Relaxed surfaces of OS4Cd5 (I-4)

Miller indices refer to the conventional cell with roughly a = 9.0 Å, c = 5.7 Å. A slab's termination, or an adsorbate's site, needn't be the most stable one. Unless it was free, the lattice is the bulk crystal's, which may come from another functional.

A (210) slab (30 Cd, 6 O and 24 S atoms), relaxed in r2SCAN+rVV10:
60
Lattice="5.6773 0 0 0 20.0713 0 0 0 24.7804" pbc="T T F"
S 2.854 2.184 7.11
S 2.805 5.954 7.149
S 2.809 13.964 7.056
S 2.766 18.034 7.121
Cd 3.925 0.049 7.648
Cd 4.025 16.007 7.698
Cd 3.737 8.096 7.81
O 2.958 10.02 7.773
Cd 3.841 11.906 7.876
Cd 4.198 4.079 7.957
Cd 1.381 2.22 9.157
Cd 1.385 5.808 9.238
Cd 1.502 14.065 9.207
S 0.084 0.043 9.331
O 0.098 4.014 9.413
S 0.06 7.96 9.351
Cd 1.532 9.997 9.381
Cd 1.67 18.121 9.388
S 0.061 12.024 9.502
S 0.074 16.138 9.472
S 2.931 2.044 11.203
Cd 4.601 3.974 11.306
S 2.955 5.926 11.279
O 2.891 18.073 11.267
Cd 4.152 19.891 11.305
S 2.876 14.052 11.372
Cd 4.372 8.017 11.489
S 2.916 10.088 11.534
Cd 4.13 16.249 11.457
Cd 4.463 12.089 11.711
Cd 1.625 18.018 13.069
S 0.077 20.019 13.246
Cd 1.534 2.018 13.292
Cd 1.291 13.858 13.323
S 0.038 16.055 13.408
S 0.117 4.11 13.501
Cd 1.762 6.061 13.474
Cd 1.314 10.216 13.476
O 0.053 12.034 13.513
S 0.092 7.991 13.577
S 2.912 13.969 15.308
S 2.9 18.083 15.278
Cd 4.371 0.039 15.399
S 2.898 2.076 15.429
O 2.937 6.022 15.367
S 2.923 9.993 15.45
Cd 4.509 11.986 15.393
Cd 4.224 4.228 15.542
Cd 4.22 7.816 15.623
Cd 4.341 16.042 15.574
Cd 1.359 5.957 16.824
Cd 1.002 18.201 16.904
O 0.119 0.015 17.007
Cd 0.898 1.94 16.971
Cd 1.087 9.987 17.133
Cd 1.187 14.1 17.082
S 5.644 4.081 17.632
S 0.016 7.852 17.671
S 5.604 12.073 17.659
S 5.647 16.143 17.725

A (132) slab (30 Cd, 6 O and 24 S atoms), relaxed in r2SCAN+rVV10 with the first 20 atoms held:
60
Lattice="6.9529 0 0 -2.3173 16.3884 0 0 0 24.8564" pbc="T T F"
Cd 4.727 3.969 11.204
Cd 2.318 0.819 11.411
S 2.285 3.339 11.38
S 4.669 6.494 11.443
S 0.061 9.843 11.366
Cd 2.363 10.907 11.435
O 2.318 13.111 11.411
Cd 4.395 13.847 11.36
S 4.574 16.377 11.455
Cd 0.104 7.331 11.645
Cd 1.25 13.803 13.212
S 5.855 3.288 13.374
Cd 1.204 4.351 13.443
O 1.159 6.555 13.418
Cd 3.236 7.291 13.367
Cd -1.159 10.652 13.418
S -1.191 13.173 13.388
S 1.192 16.327 13.45
S 3.415 9.822 13.462
Cd 5.898 0.776 13.652
S 6.79 0.216 7.138
S 2.333 3.328 7.206
S 4.661 6.543 7.164
S 2.112 13.188 7.238
O 0.052 9.761 7.639
Cd 2.09 0.948 7.732
Cd 1.841 10.821 7.732
Cd 4.28 14.24 7.735
Cd -0.257 7.707 7.844
Cd 4.52 4.202 7.939
Cd 0.987 3.974 9.244
Cd -1.146 10.597 9.212
Cd 3.542 7.296 9.295
Cd 5.885 1.069 9.352
O 5.827 3.278 9.406
S 3.443 9.834 9.375
S -1.166 13.117 9.377
S 1.272 16.355 9.423
S 1.159 6.487 9.494
Cd 1.289 13.813 9.559
S 4.669 6.521 15.347
Cd 0.149 7.261 15.284
S 2.311 3.234 15.415
S 2.388 13.136 15.381
O -2.293 16.38 15.423
Cd 2.138 0.694 15.502
S -0.013 9.8 15.502
Cd 4.713 14.168 15.511
Cd 4.711 4.006 15.565
Cd 2.335 10.635 15.638
Cd 5.638 0.85 16.898
Cd 3.289 7.75 17.02
Cd 0.832 14.097 17.04
Cd 5.319 10.914 17.059
Cd 0.93 4.34 17.156
O 3.554 9.813 17.198
S 3.408 0.072 17.606
S 1.126 6.735 17.574
S 5.795 3.184 17.682
S -1.367 13.252 17.709

A (310) slab (40 Cd, 8 O and 32 S atoms), relaxed in r2SCAN+rVV10 with the first 30 atoms held:
80
Lattice="11.3546 0 0 2.8386 14.1925 0 0 0 25.734" pbc="T T F"
Cd 4.44 0.231 10.81
Cd 10.118 0.231 10.81
S 5.678 12.492 11.195
S 11.355 12.492 11.195
Cd 6.914 10.326 11.608
Cd 12.591 10.326 11.608
O 5.677 8.516 11.839
O 11.355 8.516 11.839
Cd 6.914 6.705 12.07
Cd 12.591 6.705 12.07
S 5.678 4.539 12.483
S 11.355 4.539 12.483
Cd 1.602 2.607 12.867
Cd 7.279 2.607 12.867
S 5.677 0.644 12.976
S 11.354 0.644 12.976
Cd 4.258 12.773 13.258
Cd 9.935 12.773 13.258
S 2.838 10.71 13.54
S 8.515 10.71 13.54
Cd 4.44 8.747 13.649
Cd 10.118 8.747 13.649
S 2.839 6.815 14.033
S 8.517 6.815 14.033
Cd 4.075 4.649 14.446
Cd 9.753 4.649 14.446
O 2.839 2.839 14.677
O 8.516 2.839 14.677
Cd 4.075 1.028 14.908
Cd 9.753 1.028 14.908
S 5.399 12.282 6.873
S 11.27 12.075 7.025
S 11.134 7.948 7.718
S 5.513 8.059 7.713
Cd 6.526 10.327 7.743
Cd 13.085 13.305 7.809
Cd 12.39 10.004 7.931
S 11.214 3.927 8.109
S 5.581 3.999 8.129
Cd 12.464 6.033 8.473
Cd 6.802 6.126 8.45
O 0.152 0.09 9.089
Cd 6.629 2.018 9.064
Cd 1.079 2.067 9.064
Cd 4.443 12.464 9.064
Cd 9.739 12.457 9.133
O 5.861 0.099 9.243
S 8.415 10.316 9.504
S 2.829 10.412 9.601
Cd 4.433 8.432 9.948
Cd 10.058 8.421 9.985
S 2.881 6.382 10.169
S 8.566 6.354 10.18
Cd 4.351 4.308 10.309
Cd 9.994 4.27 10.322
S 8.57 2.232 10.679
S 2.897 2.25 10.704
S 5.583 13.117 15.359
S 11.29 13.102 15.357
Cd 6.916 10.995 15.581
Cd 12.718 11.043 15.607
S 11.336 8.971 15.832
S 5.528 8.938 15.98
Cd 6.89 3.008 16.112
Cd 1.574 6.811 16.073
Cd 1.286 2.844 16.174
Cd 7.18 6.912 16.251
S 11.271 4.925 16.484
S 5.56 5.029 16.487
Cd 9.195 13.267 16.776
Cd 3.551 13.11 16.879
S 11.131 1.158 17.087
S 5.424 1.275 17.073
O 8.388 11.391 17.113
O 2.776 11.22 17.226
Cd 9.29 9.562 17.278
Cd 3.402 9.231 17.437
Cd 11.019 7.003 18.243
S 8.63 7.467 18.356
S 2.156 7.329 18.47
